Relaxed structures from a DFT study of As on Ge's site at the 30° Shockley partial in Ge (Fd-3m)

They can include metastable forms and reference structures, such as a clean host or a free molecule. Learned potentials proposed many of the starting structures, and made any amorphous part.

The defect in the dipole's cell (AsGe575), relaxed in r2SCAN:
576
Lattice="21.4749 -19.7064 0.976 20.3655 19.7064 -0.8394 0 0 16.0607" pbc="T T T"
Ge 12.511 9.429 -0.338
Ge 28.778 10.236 -0.269
Ge 17.22 6.149 -0.164
Ge 26.497 6.959 -0.184
Ge 19.521 9.419 -0.153
Ge 26.472 9.409 -0.198
Ge 14.85 10.242 -0.22
Ge 14.874 12.713 -0.196
Ge 17.275 3.689 -0.093
Ge 24.248 3.682 -0.072
Ge 24.19 6.138 -0.133
Ge 19.542 6.96 -0.135
Ge 21.842 10.235 -0.149
Ge 21.85 12.694 -0.12
Ge 17.214 13.522 -0.129
Ge 24.166 13.513 -0.148
Ge 24.205 15.971 -0.081
Ge 21.944 2.861 -0.048
Ge 17.274 15.986 -0.046
Ge 19.615 16.811 -0.027
Ge 19.75 -0.414 0.092
Ge 15.195 0.405 0.075
Ge 22.053 0.405 0.076
Ge 12.932 -0.43 0.154
Ge 12.969 -2.903 0.286
Ge 26.891 -2.852 0.272
Ge 29.334 -6.939 0.423
Ge 10.747 -6.307 0.458
Ge 31.671 -6.083 0.524
Ge 10.739 -3.899 0.456
Ge 31.678 -3.587 0.458
Ge 8.412 -7.035 0.587
Ge 6.141 -2.892 0.697
Ge 34.059 -2.839 0.852
Ge 6.209 -0.406 0.868
As 32.196 0.611 0.878
Ge 3.954 0.431 0.967
Ge 41.273 -0.422 1.121
Ge 38.976 0.413 1.192
Ge 4.234 2.89 1.2
Ge 34.37 -0.392 1.259
Ge 6.602 3.691 1.277
Ge 6.648 6.159 1.367
Ge 34.582 3.744 1.463
Ge 34.576 6.188 1.526
Ge 32.286 2.94 1.631
Ge 8.996 6.945 1.578
Ge 11.343 10.278 1.64
Ge 13.709 6.141 1.745
Ge 29.974 6.974 1.704
Ge 29.95 9.423 1.713
Ge 9.6 -0.653 1.79
Ge 11.433 2.813 1.752
Ge 13.752 3.674 1.831
Ge 27.67 6.147 1.812
Ge 16.037 6.963 1.826
Ge 16.024 9.429 1.803
Ge 18.355 10.238 1.85
Ge 25.312 10.225 1.818
Ge 25.312 12.676 1.841
Ge 18.456 2.864 1.939
Ge 25.426 2.864 1.936
Ge 20.77 3.68 1.945
Ge 27.722 3.693 1.865
Ge 20.71 6.138 1.882
Ge 23.024 6.954 1.872
Ge 23 9.41 1.855
Ge 18.372 12.701 1.88
Ge 20.698 13.518 1.895
Ge 23.075 16.807 1.949
Ge 30.248 -0.357 2.022
Ge 20.752 15.978 1.971
Ge 16.285 -0.42 2.135
Ge 23.26 -0.415 2.08
Ge 11.747 0.385 2.133
Ge 18.584 0.408 2.094
Ge 25.565 0.408 2.052
Ge 18.755 -16.818 2.194
Ge 21.08 -15.988 2.171
Ge 21.136 -13.526 2.249
Ge 21.069 -3.69 2.211
Ge 16.42 -2.878 2.226
Ge 23.383 -2.871 2.218
Ge 16.52 -12.701 2.299
Ge 23.464 -12.705 2.263
Ge 16.521 -10.247 2.329
Ge 23.485 -10.24 2.296
Ge 18.833 -9.425 2.292
Ge 25.815 -9.422 2.344
Ge 18.812 -6.968 2.279
Ge 25.811 -6.953 2.323
Ge 14.172 -6.17 2.346
Ge 21.125 -6.148 2.27
Ge 14.127 -3.714 2.291
Ge 28.112 -3.649 2.32
Ge 28.143 -6.124 2.402
Ge 9.581 -3.011 2.429
Ge 30.454 -2.801 2.408
Ge 30.491 -10.274 2.51
Ge 11.896 -9.469 2.456
Ge 11.881 -7.029 2.478
Ge 32.835 -6.941 2.576
Ge 7.254 -6.218 2.607
Ge 7.276 -3.778 2.649
Ge 35.183 -6.156 2.776
Ge 7.579 0.378 2.796
Ge 35.224 -3.688 2.868
Ge 37.587 -2.886 2.942
Ge 2.844 -0.427 2.965
Ge 0.565 0.418 3.025
Ge 37.778 -0.417 3.18
Ge 35.491 0.449 3.306
Ge 7.8 2.826 3.267
Ge 35.665 2.915 3.467
Ge 10.174 6.085 3.623
Ge 33.434 6.98 3.565
Ge 10.171 3.588 3.684
Ge 31.17 3.681 3.721
Ge 31.138 6.139 3.684
Ge 12.508 6.944 3.724
Ge 12.511 9.43 3.678
Ge 28.787 10.237 3.731
Ge 26.506 6.96 3.826
Ge 26.478 9.413 3.814
Ge 14.847 10.249 3.798
Ge 14.866 12.723 3.824
Ge 14.947 2.856 3.883
Ge 28.874 2.885 3.879
Ge 17.27 3.681 3.924
Ge 24.256 3.682 3.936
Ge 17.214 6.143 3.851
Ge 24.197 6.139 3.877
Ge 19.538 6.957 3.88
Ge 19.521 9.418 3.86
Ge 21.842 10.235 3.865
Ge 21.857 12.695 3.892
Ge 17.208 13.523 3.886
Ge 24.176 13.514 3.864
Ge 24.226 15.975 3.928
Ge 29.061 0.441 4.035
Ge 21.951 2.862 3.962
Ge 17.263 15.985 3.97
Ge 19.602 16.809 3.989
Ge 19.788 -0.415 4.092
Ge 26.757 -0.409 4.071
Ge 15.073 0.402 4.122
Ge 22.085 0.405 4.071
Ge 22.221 -16.816 4.168
Ge 17.618 -15.985 4.226
Ge 24.559 -15.984 4.19
Ge 17.592 -3.7 4.233
Ge 24.571 -3.687 4.246
Ge 19.895 -2.872 4.206
Ge 12.766 -0.455 4.23
Ge 17.661 -13.527 4.296
Ge 24.62 -13.523 4.274
Ge 19.979 -12.704 4.265
Ge 26.959 -12.711 4.339
Ge 19.993 -10.244 4.297
Ge 15.362 -9.439 4.349
Ge 22.313 -9.425 4.3
Ge 15.342 -6.984 4.341
Ge 22.298 -6.964 4.285
Ge 17.648 -6.156 4.288
Ge 24.621 -6.148 4.315
Ge 12.97 -2.904 4.307
Ge 26.893 -2.861 4.291
Ge 13.063 -10.288 4.429
Ge 26.986 -10.241 4.366
Ge 29.331 -6.941 4.443
Ge 29.323 -9.425 4.488
Ge 10.7 -6.176 4.481
Ge 31.665 -6.082 4.546
Ge 10.682 -3.713 4.487
Ge 31.686 -3.589 4.5
Ge 8.405 -7.022 4.596
Ge 6.185 -2.925 4.701
Ge 6.403 -0.457 4.817
Ge 34.062 -2.817 4.866
Ge 4.101 0.409 4.934
Ge 41.232 -0.424 5.138
Ge 34.23 -0.363 5.245
Ge 38.946 0.413 5.208
Ge 4.255 2.879 5.202
Ge 6.616 3.683 5.272
Ge 6.657 6.154 5.371
Ge 34.543 3.758 5.513
Ge 34.579 6.195 5.562
Ge 9.001 6.946 5.588
Ge 32.282 2.867 5.733
Ge 29.971 6.973 5.706
Ge 29.949 9.42 5.712
Ge 11.344 10.28 5.656
Ge 11.402 2.795 5.781
Ge 13.698 6.128 5.764
Ge 27.667 6.147 5.827
Ge 16.03 6.955 5.841
Ge 16.022 9.422 5.815
Ge 25.312 10.221 5.83
Ge 18.461 2.864 5.949
Ge 13.735 3.656 5.851
Ge 27.715 3.694 5.891
Ge 20.713 6.138 5.893
Ge 23.027 6.953 5.882
Ge 23 9.408 5.868
Ge 18.354 10.235 5.863
Ge 18.374 12.698 5.89
Ge 25.307 12.672 5.859
Ge 20.702 13.518 5.905
Ge 25.42 2.863 5.951
Ge 20.773 3.681 5.955
Ge 20.759 15.979 5.976
Ge 23.085 16.81 5.954
Ge 16.321 -0.422 6.1
Ge 23.249 -0.417 6.094
Ge 30.221 -0.347 6.077
Ge 18.61 0.408 6.075
Ge 25.551 0.406 6.062
Ge 18.75 -16.82 6.214
Ge 21.073 -15.986 6.188
Ge 21.068 -3.69 6.227
Ge 16.424 -2.879 6.231
Ge 23.381 -2.873 6.232
Ge 21.131 -13.527 6.265
Ge 16.52 -12.696 6.322
Ge 23.456 -12.703 6.28
Ge 16.523 -10.244 6.349
Ge 23.479 -10.242 6.312
Ge 18.834 -9.423 6.31
Ge 18.811 -6.967 6.299
Ge 25.801 -6.963 6.34
Ge 21.125 -6.148 6.287
Ge 14.133 -3.718 6.31
Ge 28.097 -3.671 6.337
Ge 11.575 0.359 6.254
Ge 11.897 -9.476 6.439
Ge 25.808 -9.428 6.361
Ge 11.885 -7.037 6.438
Ge 14.177 -6.174 6.352
Ge 28.129 -6.138 6.421
Ge 30.411 -2.793 6.421
Ge 30.493 -10.273 6.524
Ge 32.835 -6.938 6.593
Ge 7.246 -6.224 6.627
Ge 9.549 -3 6.577
Ge 32.41 0.58 6.597
Ge 7.254 -3.787 6.698
Ge 35.179 -6.136 6.799
Ge 35.217 -3.66 6.888
Ge 2.895 -0.421 6.922
Ge 7.398 0.417 6.917
Ge 37.593 -2.881 6.963
Ge 0.604 0.416 6.993
Ge 37.812 -0.419 7.219
Ge 9.531 -0.647 7.252
Ge 35.513 0.403 7.277
Ge 7.766 2.85 7.3
Ge 35.666 2.878 7.471
Ge 10.166 6.09 7.641
Ge 33.419 7.013 7.587
Ge 10.154 3.595 7.705
Ge 31.13 3.779 7.71
Ge 31.106 6.213 7.726
Ge 12.504 6.944 7.741
Ge 12.512 9.429 7.691
Ge 28.778 10.234 7.733
Ge 26.498 6.958 7.839
Ge 26.472 9.408 7.827
Ge 14.85 10.244 7.809
Ge 14.874 12.717 7.83
Ge 14.962 2.855 7.894
Ge 28.867 2.885 7.904
Ge 17.277 3.687 7.935
Ge 17.221 6.147 7.864
Ge 24.191 6.136 7.891
Ge 19.543 6.959 7.892
Ge 19.523 9.419 7.874
Ge 21.843 10.234 7.879
Ge 21.851 12.694 7.907
Ge 17.217 13.518 7.899
Ge 24.167 13.513 7.879
Ge 24.206 15.971 7.946
Ge 28.958 0.422 8.016
Ge 21.943 2.86 7.977
Ge 24.248 3.68 7.951
Ge 17.281 15.979 7.977
Ge 19.621 16.808 8.001
Ge 19.755 -0.415 8.111
Ge 26.683 -0.412 8.107
Ge 15.196 0.405 8.103
Ge 22.058 0.403 8.086
Ge 22.232 -16.817 8.174
Ge 17.611 -15.992 8.245
Ge 24.57 -15.989 8.193
Ge 17.587 -3.692 8.249
Ge 19.89 -2.871 8.222
Ge 12.932 -0.43 8.182
Ge 17.663 -13.533 8.313
Ge 24.625 -13.527 8.281
Ge 19.978 -12.707 8.282
Ge 26.965 -12.721 8.349
Ge 19.993 -10.247 8.313
Ge 22.312 -9.427 8.317
Ge 22.295 -6.967 8.302
Ge 24.616 -6.152 8.331
Ge 17.64 -6.15 8.305
Ge 24.562 -3.693 8.263
Ge 12.969 -2.903 8.314
Ge 26.879 -2.864 8.304
Ge 26.986 -10.248 8.379
Ge 15.359 -9.43 8.367
Ge 15.334 -6.978 8.359
Ge 13.049 -10.248 8.45
Ge 29.323 -9.43 8.503
Ge 29.327 -6.947 8.458
Ge 10.747 -6.308 8.485
Ge 10.739 -3.899 8.484
Ge 31.657 -3.588 8.498
Ge 8.411 -7.036 8.601
Ge 31.659 -6.082 8.559
Ge 6.141 -2.892 8.723
Ge 34.022 -2.804 8.886
Ge 6.207 -0.406 8.894
Ge 3.953 0.431 8.992
Ge 41.312 -0.427 9.141
Ge 39.032 0.413 9.202
Ge 4.234 2.889 9.228
Ge 34.242 -0.342 9.288
Ge 6.603 3.69 9.307
Ge 6.648 6.158 9.397
Ge 34.561 3.747 9.513
Ge 34.58 6.189 9.564
Ge 8.996 6.945 9.609
Ge 32.242 3.008 9.734
Ge 29.938 7.042 9.725
Ge 29.932 9.471 9.736
Ge 11.345 10.277 9.67
Ge 9.598 -0.654 9.819
Ge 11.433 2.812 9.781
Ge 13.71 6.139 9.775
Ge 27.657 6.158 9.846
Ge 16.026 9.427 9.83
Ge 25.313 10.226 9.844
Ge 13.753 3.673 9.861
Ge 27.702 3.703 9.905
Ge 20.711 6.138 9.91
Ge 16.038 6.961 9.855
Ge 23.025 6.954 9.898
Ge 23.001 9.41 9.883
Ge 18.357 10.236 9.879
Ge 18.376 12.698 9.908
Ge 25.312 12.677 9.868
Ge 20.702 13.516 9.925
Ge 18.457 2.864 9.968
Ge 25.409 2.87 9.97
Ge 20.77 3.68 9.973
Ge 20.758 15.976 9.999
Ge 23.08 16.806 9.979
Ge 23.219 -0.417 10.111
Ge 30.078 -0.383 10.065
Ge 18.59 0.408 10.118
Ge 25.503 0.413 10.085
Ge 18.769 -16.82 10.222
Ge 21.088 -15.987 10.199
Ge 21.064 -3.691 10.242
Ge 23.375 -2.872 10.248
Ge 16.288 -0.418 10.161
Ge 11.746 0.384 10.162
Ge 21.14 -13.527 10.278
Ge 16.52 -12.694 10.333
Ge 23.465 -12.707 10.293
Ge 23.481 -10.245 10.327
Ge 18.834 -9.423 10.323
Ge 18.811 -6.967 10.311
Ge 21.123 -6.149 10.3
Ge 14.128 -3.71 10.32
Ge 16.422 -2.876 10.255
Ge 16.523 -10.243 10.362
Ge 25.809 -9.43 10.375
Ge 25.798 -6.966 10.355
Ge 14.172 -6.165 10.376
Ge 28.126 -6.141 10.436
Ge 28.082 -3.675 10.354
Ge 30.401 -2.809 10.434
Ge 32.237 0.653 10.384
Ge 30.492 -10.275 10.541
Ge 11.893 -9.46 10.488
Ge 11.881 -7.021 10.508
Ge 9.581 -3.011 10.458
Ge 32.839 -6.941 10.6
Ge 7.254 -6.22 10.629
Ge 7.276 -3.78 10.675
Ge 35.187 -6.146 10.8
Ge 7.575 0.376 10.826
Ge 35.228 -3.674 10.875
Ge 37.605 -2.89 10.965
Ge 2.855 -0.428 10.997
Ge 0.58 0.418 11.056
Ge 37.887 -0.432 11.188
Ge 35.616 0.387 11.257
Ge 7.8 2.825 11.298
Ge 35.693 2.87 11.473
Ge 33.429 7.003 11.593
Ge 10.171 3.586 11.714
Ge 31.106 3.882 11.725
Ge 10.175 6.083 11.653
Ge 31.088 6.29 11.722
Ge 12.513 9.427 11.706
Ge 12.509 6.942 11.754
Ge 26.472 9.422 11.846
Ge 14.85 10.246 11.824
Ge 28.775 10.261 11.765
Ge 14.872 12.72 11.845
Ge 14.948 2.856 11.914
Ge 28.871 2.89 11.904
Ge 17.216 6.143 11.881
Ge 24.19 6.143 11.91
Ge 19.54 6.956 11.91
Ge 26.496 6.97 11.858
Ge 19.523 9.418 11.891
Ge 21.845 10.234 11.895
Ge 21.858 12.695 11.923
Ge 17.214 13.518 11.916
Ge 24.178 13.514 11.895
Ge 21.944 2.864 11.996
Ge 17.271 3.681 11.954
Ge 24.246 3.687 11.971
Ge 17.273 15.979 11.995
Ge 24.227 15.974 11.96
Ge 19.61 16.808 12.018
Ge 19.777 -0.413 12.127
Ge 26.638 -0.408 12.119
Ge 22.068 0.408 12.109
Ge 28.909 0.417 12.055
Ge 22.229 -16.816 12.198
Ge 17.627 -15.986 12.249
Ge 24.565 -15.984 12.221
Ge 19.894 -2.87 12.238
Ge 15.076 0.403 12.151
Ge 17.668 -13.528 12.321
Ge 24.623 -13.522 12.304
Ge 19.983 -12.704 12.293
Ge 19.993 -10.244 12.327
Ge 22.313 -9.426 12.33
Ge 22.293 -6.967 12.317
Ge 17.649 -6.151 12.319
Ge 24.614 -6.152 12.346
Ge 17.592 -3.696 12.264
Ge 24.558 -3.692 12.28
Ge 12.971 -2.902 12.337
Ge 26.872 -2.858 12.321
Ge 12.768 -0.453 12.26
Ge 26.961 -12.71 12.37
Ge 26.987 -10.24 12.396
Ge 15.365 -9.426 12.379
Ge 15.344 -6.975 12.371
Ge 13.067 -10.271 12.46
Ge 29.325 -9.425 12.519
Ge 29.334 -6.941 12.471
Ge 10.698 -6.171 12.512
Ge 10.682 -3.709 12.518
Ge 31.683 -3.588 12.507
Ge 8.399 -7.005 12.629
Ge 31.671 -6.083 12.568
Ge 6.188 -2.93 12.733
Ge 34.076 -2.841 12.89
Ge 6.403 -0.461 12.851
Ge 4.101 0.407 12.971
Ge 32.291 0.648 12.964
Ge 41.259 -0.427 13.176
Ge 38.985 0.415 13.235
Ge 4.256 2.878 13.235
Ge 34.446 -0.407 13.262
Ge 6.616 3.682 13.304
Ge 6.657 6.153 13.402
Ge 34.583 3.765 13.501
Ge 32.281 2.999 13.647
Ge 34.591 6.203 13.577
Ge 9.002 6.944 13.619
Ge 11.346 10.278 13.684
Ge 11.403 2.794 13.812
Ge 13.698 6.128 13.795
Ge 29.939 7.04 13.753
Ge 16.023 9.422 13.845
Ge 29.934 9.469 13.759
Ge 13.736 3.655 13.882
Ge 27.709 3.701 13.91
Ge 20.712 6.139 13.927
Ge 27.656 6.157 13.86
Ge 16.031 6.955 13.871
Ge 23.025 6.955 13.918
Ge 22.999 9.41 13.902
Ge 18.355 10.235 13.895
Ge 25.31 10.224 13.866
Ge 18.375 12.699 13.923
Ge 25.306 12.674 13.894
Ge 20.702 13.518 13.938
Ge 30.255 -0.344 14
Ge 18.459 2.866 13.983
Ge 25.413 2.871 13.986
Ge 20.771 3.682 13.991
Ge 20.759 15.979 14.011
Ge 23.085 16.809 13.987
Ge 16.32 -0.42 14.134
Ge 23.217 -0.416 14.143
Ge 18.608 0.41 14.113
Ge 25.505 0.414 14.117
Ge 18.763 -16.817 14.237
Ge 21.084 -15.983 14.217
Ge 21.137 -13.523 14.294
Ge 16.529 -12.687 14.343
Ge 23.462 -12.699 14.311
Ge 23.483 -10.237 14.343
Ge 18.837 -9.42 14.34
Ge 18.811 -6.964 14.33
Ge 21.124 -6.147 14.319
Ge 14.133 -3.714 14.342
Ge 21.065 -3.689 14.26
Ge 16.425 -2.877 14.263
Ge 23.377 -2.871 14.267
Ge 11.577 0.358 14.285
Ge 16.527 -10.237 14.376
Ge 25.814 -9.421 14.391
Ge 25.808 -6.954 14.369
Ge 14.177 -6.169 14.383
Ge 28.139 -6.123 14.447
Ge 28.105 -3.65 14.364
Ge 30.437 -2.786 14.434
Ge 11.895 -9.466 14.47
Ge 11.885 -7.028 14.47
Ge 30.494 -10.275 14.554
Ge 32.84 -6.942 14.617
Ge 9.549 -3 14.61
Ge 7.246 -6.224 14.668
Ge 7.255 -3.787 14.734
Ge 35.187 -6.155 14.824
Ge 35.233 -3.687 14.908
Ge 7.399 0.415 14.949
Ge 37.599 -2.89 14.986
Ge 2.892 -0.421 14.964
Ge 0.599 0.417 15.041
Ge 37.824 -0.426 15.223
Ge 9.533 -0.648 15.284
Ge 35.546 0.413 15.323
Ge 7.766 2.849 15.332
Ge 35.679 2.887 15.478
Ge 33.428 7.014 15.603
Ge 10.154 3.595 15.736
Ge 31.148 3.774 15.714
Ge 10.166 6.089 15.672
Ge 31.117 6.212 15.713
Ge 12.504 6.944 15.771
Ge 14.961 2.855 15.927
Ge 28.882 2.887 15.91
Ge 29.038 0.429 16.031
Ge 26.731 -0.401 16.106
Ge 22.231 -16.816 16.209
Ge 24.57 -15.988 16.226
Ge 17.624 -15.987 16.265
Ge 17.665 -13.528 16.336
Ge 24.626 -13.525 16.313
Ge 19.982 -12.704 16.311
Ge 19.995 -10.245 16.342
Ge 22.315 -9.424 16.347
Ge 22.3 -6.963 16.332
Ge 17.64 -6.149 16.336
Ge 17.586 -3.692 16.281
Ge 24.572 -3.686 16.293
Ge 19.889 -2.87 16.255
Ge 26.966 -12.718 16.38
Ge 26.989 -10.244 16.409
Ge 15.361 -9.429 16.394
Ge 15.334 -6.977 16.389
Ge 24.623 -6.146 16.36
Ge 13.052 -10.247 16.475
Ge 29.326 -9.425 16.532
